Relaxed structures from a DFT study of these cases:
- solid Ti(C7H7)(C5H5) (C7H7 has SMILES C1=CC=C[CH-]C=C1); molecular crystal, 4 formula units per primitive cell, hypothetical packing copied from the Zr analogue
- gaseous Ti(C7H7)(C5H5) (C7H7 has SMILES C1=CC=C[CH-]C=C1); 4 formula units per primitive cell, hypothetical packing copied from the Zr analogue

They can include metastable forms, forms that only their symmetry keeps from distorting, and reference structures, such as a clean host or a free molecule. Many lattices were held, and may come from another functional.

A free molecule (12 C, 12 H and 1 Ti atoms), relaxed in rev-vdW-DF2:
25
pbc="F F F"
H 1.116 -2.824 0.101
H 1.252 -1.854 -2.053
H 1.139 -1.746 2.208
H 1.45 0.431 -2.632
H 1.309 0.566 2.68
H 1.559 2.312 -1.202
H 1.497 2.372 1.164
H -2.137 -2.135 -0.002
H -1.954 -0.608 -2.224
H -2.07 -0.497 2.145
H -1.771 1.975 -1.449
H -1.843 2.043 1.251
C 1.344 -1.757 0.08
C 1.428 -1.172 -1.22
C 1.36 -1.107 1.351
C 1.549 0.206 -1.569
C 1.464 0.288 1.636
C 1.613 1.341 -0.706
C 1.575 1.377 0.721
C -2.073 -1.05 -0.028
C -1.977 -0.245 -1.199
C -2.037 -0.186 1.104
C -1.88 1.116 -0.791
C -1.918 1.152 0.633
Ti 0.003 0 0

A free molecule (12 C, 12 H and 1 Ti atoms, net moment 2 μB), relaxed in rev-vdW-DF2:
25
pbc="F F F"
H 1.173 -2.823 0.103
H 1.424 -1.864 -2.05
H 1.311 -1.755 2.214
H 1.561 0.417 -2.63
H 1.42 0.552 2.684
H 1.732 2.304 -1.19
H 1.67 2.364 1.162
H -2.251 -2.131 -0.005
H -2.087 -0.599 -2.229
H -2.202 -0.488 2.143
H -1.945 1.985 -1.453
H -2.017 2.053 1.245
C 1.349 -1.746 0.08
C 1.523 -1.166 -1.212
C 1.455 -1.101 1.348
C 1.588 0.19 -1.562
C 1.503 0.271 1.632
C 1.699 1.335 -0.685
C 1.663 1.37 0.706
C -2.171 -1.046 -0.031
C -2.089 -0.239 -1.201
C -2.15 -0.18 1.1
C -2.018 1.122 -0.793
C -2.056 1.158 0.627
Ti -0.084 0.018 -0.003

The crystal (Ti(C7H7)(C5H5)), relaxed in rev-vdW-DF2 with the lattice free:
{"group": "Pnma", "cell": {"a": 10.792, "b": 10.562, "c": 7.949}, "sites": [["C", "4c", 0.0994, 0.75, 0.7397], ["C", "4c", 0.1546, 0.25, 0.9733], ["C", "8d", 0.0419, 0.6407, 0.6685], ["C", "8d", 0.0505, 0.1826, 0.4473], ["C", "8d", 0.1438, 0.6823, 0.1901], ["C", "8d", 0.1937, 0.1282, 0.9161], ["C", "8d", 0.2165, 0.598, 0.2902], ["H", "4c", 0.0958, 0.25, 0.085], ["H", "4c", 0.1749, 0.75, 0.8307], ["H", "8d", 0.0661, 0.5428, 0.6962], ["H", "8d", 0.0689, 0.6387, 0.118], ["H", "8d", 0.1097, 0.1232, 0.5253], ["H", "8d", 0.1613, 0.0479, 0.991], ["H", "8d", 0.1907, 0.0019, 0.2825], ["Ti", "4c", 0.142, 0.75, 0.4536]]}

A free molecule (12 C, 12 H and 1 Ti atoms), relaxed in rev-vdW-DF2:
25
pbc="F F F"
H 1.798 -0.704 2.344
H 1.919 -2.28 0.584
H 1.301 1.606 2.225
H 1.575 -1.934 -1.732
H 0.803 2.912 0.315
H 1.023 0.073 -2.858
H 0.68 2.228 -1.947
H -1.765 0.167 2.447
H -1.373 -2.296 1.407
H -2.355 1.848 0.415
H -1.72 -2.137 -1.268
H -2.327 0.424 -1.881
C 1.742 -0.287 1.337
C 1.814 -1.238 0.275
C 1.441 1.106 1.265
C 1.605 -1.03 -1.122
C 1.14 1.893 0.113
C 1.275 0.181 -1.801
C 1.068 1.482 -1.252
C -1.854 -0.105 1.398
C -1.647 -1.403 0.85
C -2.165 0.781 0.327
C -1.83 -1.319 -0.56
C -2.15 0.03 -0.883
Ti 0.003 0.001 0
